Relaxed surfaces of Sr5V3O12I (P63/m)

Miller indices refer to the conventional cell with roughly a = 10.4 Å, c = 7.4 Å. A slab's termination, or an adsorbate's site, needn't be the most stable one. Unless it was free, the lattice is the bulk crystal's, which may come from another functional.

A (10-11) slab (4 I, 48 O, 20 Sr and 12 V atoms), relaxed in r2SCAN with the first 37 atoms held:
84
Lattice="10.542 0 0 5.271 11.6755 0 0 0 27.6521" pbc="T T F"
O 4.917 6.683 11.596
V 8.143 0.713 11.702
O 3.58 0.579 11.809
O 12.958 8.422 11.964
Sr 5.271 9.209 11.96
O 8.126 2.361 12.142
O 9.65 9.668 12.116
O 6.608 0.099 12.191
V 6.364 5.95 12.181
Sr 2.833 5.757 12.334
O 14.686 11.488 12.42
Sr 5.271 2.182 12.908
O 7.234 7.213 12.927
V 8.762 10.908 12.882
O 6.002 4.639 13.226
O 7.13 10.498 13.209
O 11.434 2.232 13.391
Sr 11.863 9.901 13.685
I 10.542 6.805 13.826
Sr 9.221 3.709 13.967
O 9.65 11.378 14.261
O 3.412 3.112 14.443
O 4.54 8.971 14.426
O 3.308 6.397 14.725
Sr 5.271 11.428 14.744
V 1.78 2.701 14.77
O 6.398 2.122 15.232
Sr 7.709 7.853 15.318
O 9.205 1.835 15.461
O 11.434 3.942 15.536
V 4.178 7.66 15.472
O 12.958 11.249 15.51
Sr 5.271 4.401 15.692
O 8.126 5.188 15.688
O 1.691 1.355 15.843
V 7.67 1.222 15.95
O 5.625 6.927 16.056
I 8.215 1.974 6.716
O 6.144 9.665 7.691
Sr 14.767 11.109 8.329
O 5.011 4.36 8.999
O 3.172 2.079 9.118
V 6.967 9.831 9.138
O 8.656 9.973 9.101
Sr 4.956 6.788 9.152
O 14.239 9.099 9.591
Sr 7.528 3.293 9.661
O 11.319 8.914 9.771
V 4.255 3.101 9.883
O 13.104 6.681 9.921
O 8.2 0.67 10.005
O 6.139 11.117 9.971
Sr 10.461 11.328 10.018
O 6.723 8.375 10.065
V 12.839 8.315 10.26
O 5.593 2.114 10.398
I 10.533 4.552 10.465
Sr 9.062 7.796 10.637
O 7.246 5.505 10.799
Sr 1.574 1.643 10.969
O 3.486 3.573 11.361
O 7.085 10.028 16.383
Sr 3.694 0.285 16.602
Sr 12.043 5.926 16.838
O 13.788 8.079 16.847
O 15.525 11.542 17.296
V 8.247 5.321 17.375
Sr 10.663 2.349 17.538
O 3.765 5.264 17.619
O 7.611 1.203 17.688
O 4.36 2.531 17.671
O 7.996 6.959 17.717
Sr 13.604 10.261 17.804
V 6.302 10.538 17.83
O 9.747 4.71 17.89
I 10.533 9.23 17.927
O 6.813 4.56 18.048
V 3.527 3.807 18.536
Sr 5.574 6.859 18.46
O 7.384 11.539 18.611
O 1.864 3.614 18.653
O 5.463 9.294 18.704
Sr 6.265 2.591 19.141
O 4.406 3.93 19.972

A (10-12) slab (8 I, 96 O, 40 Sr and 24 V atoms), relaxed in r2SCAN with the first 88 atoms held:
168
Lattice="10.542 0 0 0 19.6562 0 0 0 30.8179" pbc="T T F"
Sr 2.833 3.471 11.988
O 0.892 19.447 11.978
Sr 2.438 13.094 12.07
O 4.379 16.774 12.079
V 9.449 12.864 12.161
O 2.416 6.129 12.405
O 6.002 2.143 12.517
O 0.354 11.994 12.508
Sr 5.271 6.884 12.629
Sr 0 16.682 12.555
O 9.65 7.278 12.911
Sr 6.783 10.969 12.916
Sr 9.221 1.038 12.957
O 7.234 4.693 12.977
O 3.412 0.329 13.24
O 7.687 16.289 13.237
V 2.872 10.001 13.302
O 8.851 9.842 13.366
V 1.78 19.497 13.435
O 1.337 9.273 13.593
O 8.579 12.887 13.628
I 0 4.042 13.719
O 4.144 8.932 13.729
I 5.271 13.87 13.719
O 6.398 18.809 13.709
O 1.963 14.853 13.809
O 9.205 18.468 13.845
V 8.762 8.243 14.003
V 7.67 17.739 14.135
O 1.691 17.898 14.072
O 7.13 7.755 14.197
O 2.855 11.451 14.201
O 0.892 0.806 14.526
O 3.308 3.391 14.461
Sr 1.321 7.046 14.48
Sr 3.759 16.771 14.521
Sr 5.271 1.2 14.809
O 4.54 5.941 14.92
Sr 0 11.058 14.882
O 10.188 15.746 14.93
O 8.126 1.955 15.033
V 1.093 14.876 15.277
Sr 7.709 4.613 15.45
O 6.163 10.966 15.359
Sr 8.104 14.646 15.368
V 4.178 4.384 15.541
O 9.65 8.293 15.459
O 7.687 17.304 15.785
O 5.625 3.513 15.888
Sr 5.271 8.202 15.936
O 0.731 13.318 15.897
Sr 0 18.059 16.009
Sr 1.512 2.488 16.297
Sr 3.95 12.214 16.338
O 4.379 18.453 16.292
O 1.963 15.869 16.357
O 2.416 7.808 16.617
O 8.683 11.504 16.62
O 3.58 1.361 16.746
V 8.143 1.52 16.683
V 7.051 11.016 16.815
O 6.608 0.792 16.973
O 3.308 4.406 17.009
O 9.415 0.451 17.109
I 0 5.389 17.099
O 1.127 10.328 17.089
I 5.271 15.217 17.099
O 7.234 6.372 17.19
O 3.934 9.987 17.225
V 3.491 19.419 17.383
V 2.399 9.258 17.516
O 6.962 9.417 17.452
O 8.126 2.971 17.581
O 1.859 18.93 17.578
O 8.579 14.566 17.841
Sr 9.03 8.291 17.901
O 6.163 11.982 17.906
Sr 6.592 18.221 17.86
Sr 0 12.376 18.189
Sr 5.271 2.577 18.263
O 4.917 7.266 18.31
O 9.811 17.117 18.301
O 2.855 13.13 18.413
O 0.892 2.485 18.739
Sr 2.833 6.166 18.748
V 6.364 6.395 18.657
Sr 2.438 15.788 18.83
O 4.379 19.469 18.84
O 3.093 0.744 7.845
O 8.023 19.096 8.321
O 4.946 2.949 8.42
Sr 5.452 17.859 8.394
O 6.172 8.49 8.678
V 4.12 1.514 8.91
Sr 7.382 1.848 8.924
O 5.453 0.42 9.224
Sr 4.973 5.272 9.307
I 10.478 2.897 9.396
O 4.854 15.819 9.575
Sr 1.429 19.498 9.609
Sr 4.274 9.597 9.799
I 5.168 12.623 9.812
O 3.337 18.004 9.868
V 8.305 18.616 9.925
O 2.526 5.006 9.961
V 7.013 8.201 10.102
O 8.697 8.389 10.108
O 9.842 17.957 10.202
O 3.776 7.345 10.339
O 6.973 17.557 10.297
O 3.287 1.578 10.41
O 7.211 3.711 10.427
O 0.843 7.298 10.433
O 6.782 6.54 10.539
V 3.618 16.435 10.594
V 2.312 6.494 10.749
O 8.05 0.383 10.868
O 2.286 15.434 10.868
Sr 9.122 5.87 10.986
O 8.554 11.834 11.176
Sr 6.857 15.308 11.161
O 6.16 9.112 11.319
Sr 10.403 9.54 11.429
O 4.901 4.56 11.617
O 2.867 10.452 11.641
O 9.548 14.481 11.578
Sr 5.197 19.362 11.585
V 6.374 3.704 11.915
V 9.439 15.555 18.902
O 6.265 4.779 19.239
O 2.404 8.807 19.176
O 0.37 14.699 19.201
Sr 0.074 19.553 19.233
Sr 5.41 9.72 19.389
O 9.653 10.147 19.499
O 7.259 7.425 19.642
Sr 8.956 3.951 19.657
Sr 6.691 13.39 19.832
O 2.985 3.826 19.95
O 7.763 18.876 19.95
V 2.959 12.766 20.069
V 1.653 2.824 20.224
O 9.031 12.72 20.279
O 4.428 11.961 20.385
O 8.602 15.549 20.391
O 1.984 17.681 20.408
O 8.84 1.702 20.521
O 1.495 11.915 20.478
O 5.971 1.303 20.616
O 7.116 10.871 20.71
V 8.8 11.059 20.716
V 7.508 0.643 20.893
O 2.745 14.253 20.857
O 1.934 1.256 20.95
I 0.103 6.636 21.006
Sr 0.997 9.662 21.019
O 0.417 3.441 21.243
Sr 3.842 19.418 21.209
I 5.335 16.362 21.422
Sr 0.298 13.987 21.511
O 10.36 18.84 21.594
Sr 8.431 17.411 21.894
V 1.151 17.745 21.908
O 9.641 10.77 22.14
Sr 10.361 1.4 22.424
O 0.325 16.31 22.397
O 7.79 0.163 22.496
O 2.178 18.516 22.973

A (0001) slab (4 I, 48 O, 20 Sr and 12 V atoms), relaxed in r2SCAN with the first 33 atoms held:
84
Lattice="10.542 0 0 -5.271 9.1296 0 0 0 30.0346" pbc="T T F"
Sr 2.833 0.111 13.198
V 6.364 0.357 13.198
O 4.917 1.295 13.198
Sr 9.03 2.398 13.198
V 2.399 3.44 13.198
O 6.962 3.611 13.198
O 3.934 4.224 13.198
O 1.127 4.591 13.198
V 7.051 5.332 13.198
O -1.859 5.858 13.198
Sr 3.95 6.621 13.198
O 0.731 7.81 13.198
O 7.234 0.879 14.569
O 2.416 2.425 14.569
O 6.163 5.825 14.569
I 0 0 15.017
Sr 0 6.086 14.978
Sr 5.271 3.043 15.057
O -0.892 3.305 15.465
O 2.855 6.704 15.465
O -1.963 8.25 15.465
O 4.54 1.319 16.837
Sr 1.321 2.508 16.837
O 7.13 3.272 16.837
V -1.78 3.797 16.837
O 4.144 4.539 16.837
O 1.337 4.906 16.837
O -1.691 5.519 16.837
V 2.872 5.69 16.837
Sr -3.759 6.732 16.837
O 0.354 7.835 16.837
V -1.093 8.772 16.837
Sr 2.438 9.019 16.837
Sr 0 6.086 7.978
O -0.514 3.207 8.277
O 2.751 7.081 8.277
O -2.237 7.971 8.277
O 1.522 4.972 9.478
O -1.726 5.325 9.478
O 0.204 7.962 9.478
Sr 7.535 0.088 9.629
O 3.909 1.268 9.581
Sr 1.579 2.56 9.629
O 7.489 2.752 9.581
V -1.555 3.584 9.566
O 4.414 5.11 9.581
V 2.945 5.991 9.566
Sr 6.698 6.482 9.629
V -1.39 8.684 9.566
I 0 0 10.804
O -0.653 3.33 10.989
O 2.713 6.899 10.989
O -2.06 8.03 10.989
Sr 5.271 3.043 11.266
Sr 0 6.086 11.478
O 7.25 0.904 11.84
O 2.429 2.399 11.84
O 6.134 5.827 11.84
O -0.891 3.273 18.174
O 2.882 6.722 18.174
O -1.992 8.265 18.174
Sr 5.271 3.043 18.571
I 0 0 18.651
O 7.34 1.029 19.011
O 2.492 2.259 19.011
O 5.981 5.842 19.011
Sr 0 6.086 18.97
O 4.951 1.121 20.346
O 7.096 3.727 20.346
O 3.767 4.282 20.346
V 6.54 0.416 20.4
V 2.361 3.258 20.4
O 0.849 4.071 20.422
V 6.912 5.456 20.4
O -2.17 6.359 20.422
O 1.321 7.829 20.422
Sr -1.383 2.421 20.47
Sr 3.865 6.721 20.47
Sr -2.483 9.117 20.47
O 7.23 1.216 21.72
O 2.709 2.261 21.72
O 5.874 5.653 21.72
Sr 5.271 3.043 21.971
I 0 0 22.531

A (11-22) slab (8 I, 96 O, 40 Sr and 24 V atoms), relaxed in r2SCAN with the first 90 atoms held:
168
Lattice="12.8102 0 0 0 18.2593 0 0 0 29.8853" pbc="T T F"
I 4.135 0 11.948
Sr 10.517 3.043 11.916
Sr 4.112 6.086 11.916
I 10.54 9.13 11.948
Sr 4.157 12.173 11.981
Sr 10.562 15.216 11.981
Sr 7.175 9.019 12.06
O 9.551 12.434 12.086
V 0.737 12.57 12.083
V 0.228 5.332 12.434
O 6.698 12.402 12.389
O 0.155 3.611 12.484
Sr 6.413 15.861 12.586
Sr 6.255 2.508 12.695
O 6.269 4.906 12.686
O 8.67 17.38 12.694
V 12.473 0.357 12.825
O 3.655 3.305 12.824
O 12.501 13.721 12.805
O 8.297 6.704 12.952
O 12.175 16.94 13.03
O 5.46 7.835 13.244
O 1.531 11.555 13.202
O 2.774 8.25 13.432
O 1.158 0.879 13.459
O 11.282 1.295 13.647
O 2.401 15.834 13.689
O 8.445 2.425 13.939
O 4.567 10.449 13.861
O 0.277 5.825 14.067
V 4.269 8.772 14.066
O 4.241 13.668 14.086
O 10.473 4.224 14.205
Sr 10.487 6.621 14.196
O 8.072 10.009 14.196
Sr 10.329 11.528 14.304
O 3.777 5.519 14.406
V 3.704 3.797 14.456
O 10.044 14.987 14.501
Sr 9.567 0.111 14.831
V 3.194 14.819 14.808
O 7.191 14.955 14.804
I 6.202 0 14.943
I 12.607 9.13 14.943
Sr 6.18 12.173 14.91
Sr 12.585 15.216 14.91
Sr 12.63 3.043 14.975
Sr 6.225 6.086 14.975
O 5.213 3.305 15.081
V 9.21 3.44 15.077
Sr 2.837 18.149 15.055
O 2.36 3.272 15.384
V 8.7 14.462 15.429
O 8.628 12.741 15.479
Sr 2.075 6.732 15.581
O 4.332 8.25 15.689
Sr 1.918 11.638 15.69
O 1.931 14.035 15.68
O 8.164 4.591 15.799
V 8.135 9.487 15.819
O 12.127 12.434 15.818
O 3.96 15.834 15.946
O 7.838 7.81 16.025
O 10.003 2.425 16.196
O 1.122 16.965 16.239
O 11.247 17.38 16.427
O 9.63 10.009 16.453
O 6.944 10.424 16.641
O 10.874 6.704 16.684
O 0.229 1.319 16.855
O 4.107 11.555 16.934
O 12.713 4.539 17.08
O 8.749 14.955 17.062
V 12.742 17.902 17.061
O 3.734 0.879 17.191
O 6.135 13.354 17.2
Sr 6.149 15.751 17.19
Sr 5.991 2.398 17.299
O 12.249 14.648 17.401
O 5.706 5.858 17.496
V 12.176 12.927 17.451
V 11.667 5.69 17.803
O 2.853 5.825 17.799
Sr 5.229 9.24 17.825
I 8.27 0 17.937
Sr 1.842 3.043 17.905
Sr 8.247 6.086 17.905
I 1.864 9.13 17.937
Sr 8.292 12.173 17.97
Sr 1.887 15.216 17.97
I 9.005 12.033 6.748
O 11.05 15.916 7.868
O 4.183 9.865 8.245
O 0.058 13.683 8.288
Sr 6.199 11.294 8.507
O 6.016 15.04 8.701
Sr 8.428 14.932 8.78
V 11.84 14.856 8.918
Sr 2.09 12.542 8.978
O 3.116 15.022 9.01
O 4.542 12.761 9.405
Sr 11.252 17.927 9.37
V 4.649 14.5 9.531
O 10.549 14.059 9.771
V 3.988 9.547 9.887
Sr 10.56 11.692 9.854
O 7.999 12.244 9.898
O 9.051 16.971 9.956
O 12.524 15.919 10.127
O 3.473 8.019 10.384
O 2.753 10.622 10.5
O 5.493 10.092 10.584
O 6.805 6.725 10.713
O 9.904 1.008 10.885
O 12.807 11.594 10.883
O 7.151 0.686 11.045
O 12.665 0.798 11.161
O 8.54 4.395 11.231
O 4.676 14.836 11.218
Sr 2.057 15.773 11.209
V 8.617 18.17 11.156
O 2.003 13.4 11.258
O 8.07 14.616 11.331
V 8.028 12.903 11.477
Sr 1.856 2.322 11.581
O 1.624 5.8 11.563
V 7.567 5.673 11.797
O 11.561 5.829 11.838
Sr 1.298 9.158 11.788
O 0.856 12.439 18.012
V 4.841 12.562 18.096
Sr 11.068 9.538 18.252
O 10.84 12.242 18.299
V 4.375 5.411 18.446
Sr 10.572 15.968 18.438
O 4.347 3.697 18.57
O 10.386 4.865 18.62
Sr 10.249 2.513 18.717
O 3.82 13.772 18.683
O 12.754 17.413 18.701
V 3.799 0.29 18.791
O 7.692 3.437 18.787
O 3.719 16.87 18.807
O 12.385 6.624 19.05
O 5.608 11.49 19.164
O 6.956 8.126 19.275
O 5.214 0.98 19.442
O 9.733 7.774 19.411
O 8.876 10.304 19.553
O 2.524 1.105 19.684
O 12.517 2.605 19.906
O 4.343 6.173 20.006
Sr 1.751 6.465 19.969
V 8.421 8.739 20.012
O 2.057 4.085 20.205
V 7.791 3.897 20.435
O 8.086 5.61 20.388
Sr 0.496 0.406 20.776
Sr 4.158 2.746 20.817
Sr 10.509 5.835 20.833
O 9.263 3.292 20.997
V 0.636 3.538 21.048
O 6.342 3.762 21.349
Sr 6.322 6.812 21.275
O 12.715 4.986 21.585
O 8.182 8.386 21.646
I 10.897 16.612 21.652
O 1.158 2.415 22.177
